Relaxed structures from a DFT study of the reaction H(g) + CH3* → CH2* + H2(g) (abstraction by a radical) at a surface Si atom on otherwise H-covered 4H-SiC(11-20)

They can include metastable forms and reference structures, such as a clean host or a free molecule. Learned potentials proposed many of the starting structures, and made any amorphous part.

A slab (C41H34Si40), relaxed in r2SCAN+rVV10 with the first 32 atoms held:
115
Lattice="10.6518 0 0 0 10.0684 0 0 0 25" pbc="T T F"
H 0.185 2.021 6
H 5.511 2.021 6
H 3.736 4.538 6
H 9.062 4.538 6
H 1.59 7.055 6
H 6.916 7.055 6
H 3.365 9.572 6
H 8.691 9.572 6
H 3.172 2.25 6.335
H 8.498 2.25 6.335
H 1.397 4.767 6.335
H 6.723 4.767 6.335
H 3.929 7.284 6.335
H 9.255 7.284 6.335
H 0.379 9.801 6.335
H 5.704 9.801 6.335
Si 2.663 0 7.217
Si 7.989 0 7.217
C 2.663 1.89 7.217
C 7.989 1.89 7.217
Si 0.888 2.517 7.217
Si 6.213 2.517 7.217
C 0.888 4.407 7.217
C 6.213 4.407 7.217
Si 4.438 5.034 7.217
Si 9.764 5.034 7.217
C 4.438 6.924 7.217
C 9.764 6.924 7.217
Si 0.888 7.551 7.217
Si 6.213 7.551 7.217
C 0.888 9.441 7.217
C 6.213 9.441 7.217
Si 5.316 0.004 8.738
Si 10.643 0.004 8.738
C 5.324 1.895 8.742
C 10.651 1.895 8.743
Si 3.555 2.522 8.74
Si 8.88 2.521 8.738
C 8.88 4.402 8.744
Si 1.785 5.038 8.74
Si 7.109 5.038 8.738
C 1.777 6.928 8.742
C 7.102 6.929 8.742
Si 3.546 7.554 8.738
Si 8.872 7.555 8.738
C 3.546 9.436 8.744
C 8.872 9.436 8.744
C 3.556 4.403 8.753
Si 2.658 0.005 10.277
Si 7.982 0.003 10.277
C 2.665 1.898 10.276
C 7.988 1.895 10.272
Si 0.891 2.52 10.277
Si 6.215 2.52 10.276
C 0.895 4.406 10.276
C 6.215 4.406 10.273
Si 4.441 5.036 10.295
Si 9.772 5.037 10.276
C 4.437 6.928 10.273
C 9.765 6.929 10.273
Si 0.886 7.553 10.277
Si 6.21 7.554 10.276
C 0.884 9.44 10.272
C 6.208 9.44 10.273
Si 5.318 0.005 11.809
Si 10.643 0.001 11.806
C 5.322 1.893 11.813
C 10.647 1.889 11.81
Si 3.555 2.525 11.816
Si 8.88 2.524 11.805
C 8.877 4.404 11.808
Si 1.783 5.037 11.817
Si 7.109 5.038 11.804
C 1.779 6.925 11.815
C 7.107 6.927 11.809
Si 3.548 7.559 11.805
Si 8.872 7.558 11.806
C 3.548 9.439 11.812
C 8.874 9.439 11.813
C 3.554 4.407 11.855
Si 2.652 0.008 13.332
Si 7.985 0.018 13.337
C 2.635 1.877 13.312
C 7.974 1.89 13.315
Si 0.885 2.52 13.331
Si 6.224 2.53 13.328
C 0.848 4.382 13.308
C 6.2 4.391 13.306
Si 9.759 5.047 13.333
C 4.464 6.936 13.305
C 9.778 6.919 13.316
Si 0.878 7.557 13.332
Si 6.212 7.565 13.327
C 0.907 9.417 13.31
C 6.242 9.427 13.31
Si 4.457 5.064 13.391
H 3.143 2.23 14.213
H 8.482 2.263 14.212
H 1.346 4.728 14.219
H 6.731 4.728 14.207
H 3.961 7.318 14.202
H 9.271 7.292 14.213
H 0.395 9.767 14.216
H 5.726 9.769 14.217
H 0.199 2.051 14.574
H 5.538 2.052 14.568
H 9.071 4.586 14.575
H 1.564 7.091 14.576
H 6.895 7.093 14.571
H 3.34 9.619 14.576
H 8.671 9.623 14.578
C 3.839 4.695 15.129
H 3.795 3.645 15.41
H 2.886 5.168 15.366
H 4.59 5.166 15.774

A slab (C41H35Si40, net moment 1 μB), relaxed in r2SCAN+rVV10 with the first 32 atoms held:
116
Lattice="10.6518 0 0 0 10.0684 0 0 0 25" pbc="T T F"
H 0.185 2.021 6
H 5.511 2.021 6
H 3.736 4.538 6
H 9.062 4.538 6
H 1.59 7.055 6
H 6.916 7.055 6
H 3.365 9.572 6
H 8.691 9.572 6
H 3.172 2.25 6.335
H 8.498 2.25 6.335
H 1.397 4.767 6.335
H 6.723 4.767 6.335
H 3.929 7.284 6.335
H 9.255 7.284 6.335
H 0.379 9.801 6.335
H 5.704 9.801 6.335
Si 2.663 0 7.217
Si 7.989 0 7.217
C 2.663 1.89 7.217
C 7.989 1.89 7.217
Si 0.888 2.517 7.217
Si 6.213 2.517 7.217
C 0.888 4.407 7.217
C 6.213 4.407 7.217
Si 4.438 5.034 7.217
Si 9.764 5.034 7.217
C 4.438 6.924 7.217
C 9.764 6.924 7.217
Si 0.888 7.551 7.217
Si 6.213 7.551 7.217
C 0.888 9.441 7.217
C 6.213 9.441 7.217
Si 5.316 0.004 8.738
Si 10.643 0.004 8.738
C 5.324 1.895 8.742
C 10.651 1.895 8.743
Si 3.555 2.522 8.74
Si 8.88 2.521 8.738
C 8.88 4.402 8.744
Si 1.785 5.038 8.74
Si 7.109 5.038 8.738
C 1.777 6.928 8.742
C 7.103 6.929 8.742
Si 3.546 7.554 8.738
Si 8.873 7.555 8.738
C 3.546 9.436 8.744
C 8.872 9.436 8.744
C 3.556 4.403 8.752
Si 2.658 0.005 10.277
Si 7.982 0.002 10.277
C 2.665 1.898 10.276
C 7.987 1.895 10.273
Si 0.891 2.52 10.277
Si 6.215 2.52 10.277
C 0.895 4.406 10.276
C 6.215 4.406 10.273
Si 4.441 5.036 10.295
Si 9.771 5.037 10.277
C 4.437 6.928 10.272
C 9.765 6.929 10.273
Si 0.886 7.553 10.277
Si 6.21 7.554 10.275
C 0.884 9.44 10.272
C 6.208 9.441 10.273
Si 5.318 0.005 11.809
Si 10.643 0.001 11.807
C 5.322 1.893 11.814
C 10.647 1.889 11.811
Si 3.554 2.525 11.815
Si 8.88 2.524 11.805
C 8.877 4.404 11.809
Si 1.783 5.036 11.817
Si 7.109 5.038 11.805
C 1.779 6.925 11.816
C 7.107 6.927 11.808
Si 3.549 7.559 11.804
Si 8.873 7.557 11.806
C 3.548 9.439 11.811
C 8.874 9.439 11.814
C 3.553 4.407 11.853
Si 2.651 0.006 13.331
Si 7.985 0.019 13.337
C 2.636 1.874 13.311
C 7.973 1.89 13.316
Si 0.886 2.519 13.332
Si 6.222 2.53 13.33
C 0.849 4.381 13.308
C 6.198 4.392 13.306
Si 9.76 5.047 13.334
C 4.466 6.937 13.303
C 9.779 6.919 13.316
Si 0.878 7.556 13.333
Si 6.213 7.566 13.326
C 0.907 9.416 13.309
C 6.242 9.427 13.31
Si 4.455 5.065 13.388
H 3.148 2.223 14.21
H 8.482 2.263 14.213
H 1.348 4.728 14.219
H 6.728 4.73 14.208
H 3.963 7.318 14.201
H 9.272 7.291 14.213
H 0.396 9.766 14.216
H 5.726 9.769 14.217
H 0.2 2.05 14.574
H 5.535 2.059 14.571
H 9.072 4.585 14.575
H 1.564 7.092 14.579
H 6.897 7.093 14.569
H 3.339 9.616 14.574
H 8.672 9.623 14.578
C 3.816 4.709 15.123
H 3.658 3.666 15.39
H 2.916 5.277 15.361
H 4.607 5.091 15.781
H 4.204 5.028 18.301

A slab (C41H34Si40), relaxed in r2SCAN+rVV10 with the first 32 atoms held:
115
Lattice="10.6518 0 0 0 10.0684 0 0 0 25" pbc="T T F"
H 0.185 2.021 6
H 5.511 2.021 6
H 3.736 4.538 6
H 9.062 4.538 6
H 1.59 7.055 6
H 6.916 7.055 6
H 3.365 9.572 6
H 8.691 9.572 6
H 3.172 2.25 6.335
H 8.498 2.25 6.335
H 1.397 4.767 6.335
H 6.723 4.767 6.335
H 3.929 7.284 6.335
H 9.255 7.284 6.335
H 0.379 9.801 6.335
H 5.704 9.801 6.335
Si 2.663 0 7.217
Si 7.989 0 7.217
C 2.663 1.89 7.217
C 7.989 1.89 7.217
Si 0.888 2.517 7.217
Si 6.213 2.517 7.217
C 0.888 4.407 7.217
C 6.213 4.407 7.217
Si 4.438 5.034 7.217
Si 9.764 5.034 7.217
C 4.438 6.924 7.217
C 9.764 6.924 7.217
Si 0.888 7.551 7.217
Si 6.213 7.551 7.217
C 0.888 9.441 7.217
C 6.213 9.441 7.217
Si 5.316 0.004 8.738
Si 10.643 0.004 8.738
C 5.324 1.895 8.742
C 10.651 1.895 8.743
Si 3.555 2.522 8.74
Si 8.88 2.521 8.738
C 8.88 4.402 8.744
Si 1.785 5.038 8.74
Si 7.109 5.038 8.738
C 1.777 6.929 8.742
C 7.102 6.929 8.742
Si 3.546 7.554 8.738
Si 8.873 7.555 8.738
C 3.546 9.436 8.744
C 8.872 9.436 8.744
C 3.556 4.403 8.753
Si 2.658 0.005 10.277
Si 7.982 0.002 10.277
C 2.665 1.898 10.276
C 7.988 1.895 10.273
Si 0.891 2.52 10.277
Si 6.215 2.52 10.276
C 0.895 4.406 10.276
C 6.216 4.406 10.273
Si 4.442 5.037 10.295
Si 9.771 5.037 10.277
C 4.437 6.928 10.273
C 9.765 6.929 10.273
Si 0.886 7.553 10.277
Si 6.21 7.554 10.276
C 0.884 9.44 10.272
C 6.208 9.441 10.273
Si 5.318 0.005 11.809
Si 10.643 0.001 11.806
C 5.322 1.894 11.813
C 10.646 1.889 11.81
Si 3.554 2.525 11.815
Si 8.88 2.524 11.805
C 8.877 4.404 11.809
Si 1.783 5.036 11.817
Si 7.109 5.038 11.805
C 1.779 6.925 11.815
C 7.107 6.927 11.809
Si 3.549 7.559 11.805
Si 8.872 7.557 11.806
C 3.548 9.439 11.811
C 8.874 9.439 11.813
C 3.554 4.407 11.855
Si 2.651 0.006 13.331
Si 7.985 0.019 13.337
C 2.635 1.875 13.311
C 7.974 1.89 13.316
Si 0.886 2.52 13.332
Si 6.223 2.53 13.329
C 0.849 4.381 13.309
C 6.199 4.392 13.307
Si 9.76 5.047 13.333
C 4.466 6.937 13.304
C 9.778 6.919 13.316
Si 0.878 7.557 13.331
Si 6.213 7.566 13.326
C 0.907 9.417 13.309
C 6.242 9.427 13.31
Si 4.456 5.065 13.39
H 3.146 2.225 14.211
H 8.482 2.263 14.213
H 1.349 4.727 14.22
H 6.729 4.729 14.207
H 3.963 7.319 14.202
H 9.271 7.291 14.213
H 0.395 9.766 14.216
H 5.726 9.769 14.217
H 0.199 2.051 14.574
H 5.536 2.054 14.569
H 9.073 4.585 14.575
H 1.563 7.092 14.575
H 6.897 7.094 14.57
H 3.338 9.617 14.575
H 8.671 9.623 14.578
C 3.82 4.704 15.123
H 3.696 3.657 15.391
H 2.899 5.241 15.355
H 4.594 5.113 15.783

A slab (C41H33Si40, net moment 1 μB), relaxed in r2SCAN+rVV10 with the first 32 atoms held:
114
Lattice="10.6518 0 0 0 10.0684 0 0 0 25" pbc="T T F"
H 0.185 2.021 6
H 5.511 2.021 6
H 3.736 4.538 6
H 9.062 4.538 6
H 1.59 7.055 6
H 6.916 7.055 6
H 3.365 9.572 6
H 8.691 9.572 6
H 3.172 2.25 6.335
H 8.498 2.25 6.335
H 1.397 4.767 6.335
H 6.723 4.767 6.335
H 3.929 7.284 6.335
H 9.255 7.284 6.335
H 0.379 9.801 6.335
H 5.704 9.801 6.335
Si 2.663 0 7.217
Si 7.989 0 7.217
C 2.663 1.89 7.217
C 7.989 1.89 7.217
Si 0.888 2.517 7.217
Si 6.213 2.517 7.217
C 0.888 4.407 7.217
C 6.213 4.407 7.217
Si 4.438 5.034 7.217
Si 9.764 5.034 7.217
C 4.438 6.924 7.217
C 9.764 6.924 7.217
Si 0.888 7.551 7.217
Si 6.213 7.551 7.217
C 0.888 9.441 7.217
C 6.213 9.441 7.217
Si 5.316 0.004 8.738
Si 10.643 0.004 8.738
C 5.324 1.895 8.742
C 10.651 1.895 8.743
Si 3.555 2.522 8.739
Si 8.88 2.521 8.738
C 8.881 4.402 8.745
Si 1.785 5.038 8.739
Si 7.109 5.038 8.739
C 1.777 6.929 8.742
C 7.102 6.929 8.742
Si 3.546 7.555 8.738
Si 8.872 7.555 8.738
C 3.546 9.436 8.745
C 8.872 9.436 8.744
C 3.555 4.403 8.75
Si 2.658 0.004 10.278
Si 7.983 0.003 10.277
C 2.665 1.897 10.276
C 7.988 1.895 10.273
Si 0.891 2.52 10.277
Si 6.215 2.52 10.276
C 0.894 4.406 10.275
C 6.216 4.406 10.274
Si 4.443 5.037 10.289
Si 9.771 5.037 10.278
C 4.437 6.929 10.273
C 9.764 6.929 10.273
Si 0.885 7.553 10.277
Si 6.21 7.554 10.276
C 0.884 9.44 10.273
C 6.208 9.44 10.273
Si 5.318 0.004 11.809
Si 10.643 0.002 11.808
C 5.322 1.892 11.813
C 10.647 1.89 11.811
Si 3.555 2.525 11.814
Si 8.881 2.523 11.806
C 3.554 4.407 11.841
C 8.877 4.404 11.812
Si 1.783 5.037 11.815
Si 7.108 5.037 11.807
C 1.778 6.926 11.814
C 7.105 6.926 11.811
Si 3.547 7.559 11.806
Si 8.872 7.557 11.807
C 3.548 9.44 11.814
C 8.874 9.438 11.814
Si 2.654 0.011 13.336
Si 7.984 0.016 13.338
C 2.639 1.881 13.315
C 7.974 1.888 13.316
Si 0.888 2.523 13.332
Si 6.223 2.526 13.329
C 0.852 4.384 13.308
C 6.196 4.387 13.311
Si 9.763 5.048 13.336
C 4.46 6.932 13.309
C 9.78 6.92 13.317
Si 0.879 7.558 13.332
Si 6.211 7.562 13.33
C 0.909 9.419 13.311
C 6.24 9.424 13.311
Si 4.452 5.06 13.38
H 3.142 2.252 14.215
H 8.481 2.261 14.214
H 1.365 4.726 14.216
H 6.721 4.729 14.213
H 3.959 7.313 14.207
H 9.272 7.293 14.214
H 0.395 9.767 14.217
H 5.725 9.768 14.218
H 5.537 2.046 14.568
H 0.2 2.054 14.574
H 9.077 4.586 14.578
H 1.567 7.091 14.575
H 6.896 7.091 14.572
H 3.34 9.617 14.579
H 8.67 9.621 14.579
C 3.744 4.611 15.028
H 3.038 5.253 15.548
H 4.098 3.769 15.616

A slab (C41H35Si40, net moment 1 μB), relaxed in r2SCAN+rVV10 with the first 32 atoms held:
116
Lattice="10.6518 0 0 0 10.0684 0 0 0 25" pbc="T T F"
H 0.185 2.021 6
H 5.511 2.021 6
H 3.736 4.538 6
H 9.062 4.538 6
H 1.59 7.055 6
H 6.916 7.055 6
H 3.365 9.572 6
H 8.691 9.572 6
H 3.172 2.25 6.335
H 8.498 2.25 6.335
H 1.397 4.767 6.335
H 6.723 4.767 6.335
H 3.929 7.284 6.335
H 9.255 7.284 6.335
H 0.379 9.801 6.335
H 5.704 9.801 6.335
Si 2.663 0 7.217
Si 7.989 0 7.217
C 2.663 1.89 7.217
C 7.989 1.89 7.217
Si 0.888 2.517 7.217
Si 6.213 2.517 7.217
C 0.888 4.407 7.217
C 6.213 4.407 7.217
Si 4.438 5.034 7.217
Si 9.764 5.034 7.217
C 4.438 6.924 7.217
C 9.764 6.924 7.217
Si 0.888 7.551 7.217
Si 6.213 7.551 7.217
C 0.888 9.441 7.217
C 6.213 9.441 7.217
Si 5.316 0.004 8.738
Si 10.643 0.004 8.738
C 5.324 1.895 8.742
C 10.651 1.895 8.743
Si 3.554 2.522 8.739
Si 8.88 2.521 8.738
C 8.88 4.402 8.745
Si 1.785 5.037 8.739
Si 7.108 5.038 8.739
C 1.777 6.928 8.74
C 7.103 6.929 8.742
Si 3.546 7.554 8.738
Si 8.872 7.555 8.738
C 3.546 9.436 8.745
C 8.872 9.436 8.745
C 3.556 4.402 8.752
Si 2.658 0.005 10.278
Si 7.983 0.002 10.278
C 2.665 1.898 10.276
C 7.988 1.894 10.273
Si 0.891 2.52 10.277
Si 6.215 2.52 10.277
C 0.895 4.406 10.275
C 6.215 4.406 10.274
Si 4.441 5.036 10.295
Si 9.771 5.036 10.277
C 4.438 6.928 10.271
C 9.765 6.929 10.274
Si 0.884 7.554 10.275
Si 6.21 7.553 10.275
C 0.884 9.44 10.274
C 6.208 9.44 10.273
Si 5.318 0.004 11.809
Si 10.643 0 11.807
C 5.322 1.893 11.813
C 10.646 1.89 11.81
Si 3.555 2.525 11.814
Si 8.88 2.523 11.805
C 8.875 4.404 11.809
Si 1.782 5.035 11.817
Si 7.107 5.037 11.806
C 1.782 6.922 11.807
C 7.106 6.927 11.809
Si 3.55 7.559 11.803
Si 8.873 7.557 11.807
C 3.548 9.438 11.812
C 8.876 9.437 11.816
C 3.553 4.407 11.854
Si 2.657 0.008 13.335
Si 7.985 0.018 13.339
C 2.637 1.876 13.311
C 7.973 1.89 13.316
Si 0.887 2.519 13.333
Si 6.222 2.53 13.33
C 0.848 4.381 13.308
C 6.196 4.391 13.308
Si 9.757 5.04 13.336
C 4.464 6.937 13.302
C 9.773 6.912 13.324
Si 0.877 7.557 13.325
Si 6.211 7.566 13.328
C 0.911 9.422 13.318
C 6.242 9.427 13.31
Si 4.453 5.066 13.39
H 3.15 2.228 14.209
H 8.482 2.263 14.212
H 1.344 4.737 14.218
H 6.726 4.73 14.209
H 3.951 7.318 14.195
H 9.265 7.286 14.219
H 0.397 9.772 14.223
H 5.726 9.769 14.217
H 0.2 2.049 14.574
H 5.534 2.054 14.569
H 9.067 4.572 14.572
H 6.893 7.092 14.572
H 3.348 9.622 14.577
H 8.672 9.622 14.58
C 3.804 4.722 15.121
H 2.901 5.293 15.342
H 3.642 3.681 15.396
H 4.587 5.11 15.783
H 0.517 6.344 16.163
H 0.208 5.944 16.711

A slab (C41H35Si40, net moment 1 μB), relaxed in r2SCAN+rVV10 with the first 32 atoms held:
116
Lattice="10.6518 0 0 0 10.0684 0 0 0 25" pbc="T T F"
H 0.185 2.021 6
H 5.511 2.021 6
H 3.736 4.538 6
H 9.062 4.538 6
H 1.59 7.055 6
H 6.916 7.055 6
H 3.365 9.572 6
H 8.691 9.572 6
H 3.172 2.25 6.335
H 8.498 2.25 6.335
H 1.397 4.767 6.335
H 6.723 4.767 6.335
H 3.929 7.284 6.335
H 9.255 7.284 6.335
H 0.379 9.801 6.335
H 5.704 9.801 6.335
Si 2.663 0 7.217
Si 7.989 0 7.217
C 2.663 1.89 7.217
C 7.989 1.89 7.217
Si 0.888 2.517 7.217
Si 6.213 2.517 7.217
C 0.888 4.407 7.217
C 6.213 4.407 7.217
Si 4.438 5.034 7.217
Si 9.764 5.034 7.217
C 4.438 6.924 7.217
C 9.764 6.924 7.217
Si 0.888 7.551 7.217
Si 6.213 7.551 7.217
C 0.888 9.441 7.217
C 6.213 9.441 7.217
Si 5.316 0.004 8.738
Si 10.643 0.004 8.738
C 5.324 1.895 8.742
C 10.651 1.895 8.743
Si 3.555 2.522 8.74
Si 8.88 2.521 8.738
C 8.88 4.402 8.744
Si 1.785 5.038 8.74
Si 7.109 5.038 8.738
C 1.777 6.928 8.742
C 7.103 6.929 8.742
Si 3.546 7.554 8.738
Si 8.873 7.555 8.738
C 3.546 9.436 8.744
C 8.872 9.436 8.744
C 3.556 4.403 8.752
Si 2.658 0.005 10.277
Si 7.982 0.003 10.277
C 2.665 1.898 10.276
C 7.987 1.895 10.273
Si 0.891 2.52 10.277
Si 6.215 2.52 10.276
C 0.895 4.406 10.276
C 6.215 4.406 10.273
Si 4.441 5.037 10.295
Si 9.771 5.037 10.277
C 4.437 6.928 10.272
C 9.765 6.93 10.273
Si 0.886 7.553 10.277
Si 6.21 7.554 10.276
C 0.884 9.44 10.272
C 6.208 9.441 10.273
Si 5.318 0.005 11.809
Si 10.643 0.001 11.807
C 5.322 1.893 11.814
C 10.647 1.89 11.81
Si 3.554 2.525 11.815
Si 8.88 2.524 11.805
C 8.877 4.404 11.808
Si 1.782 5.037 11.817
Si 7.109 5.038 11.805
C 1.779 6.925 11.815
C 7.107 6.927 11.809
Si 3.549 7.559 11.805
Si 8.872 7.558 11.806
C 3.548 9.439 11.811
C 8.874 9.439 11.814
C 3.553 4.407 11.854
Si 2.651 0.007 13.332
Si 7.985 0.019 13.337
C 2.636 1.876 13.312
C 7.974 1.89 13.316
Si 0.886 2.52 13.332
Si 6.223 2.53 13.329
C 0.848 4.381 13.308
C 6.199 4.391 13.306
Si 9.759 5.047 13.333
C 4.465 6.937 13.303
C 9.779 6.919 13.316
Si 0.878 7.557 13.333
Si 6.213 7.566 13.326
C 0.907 9.417 13.31
C 6.242 9.427 13.31
Si 4.456 5.065 13.388
H 3.147 2.226 14.211
H 8.482 2.263 14.212
H 1.346 4.729 14.218
H 6.729 4.73 14.207
H 3.962 7.318 14.201
H 9.271 7.291 14.213
H 0.395 9.766 14.216
H 5.726 9.769 14.218
H 0.199 2.051 14.574
H 5.536 2.057 14.57
H 9.072 4.585 14.575
H 1.564 7.092 14.579
H 6.895 7.093 14.57
H 3.339 9.616 14.575
H 8.672 9.623 14.578
C 3.826 4.707 15.125
H 3.713 3.661 15.403
H 2.904 5.24 15.361
H 4.601 5.128 15.777
H 4.206 5.043 18.306
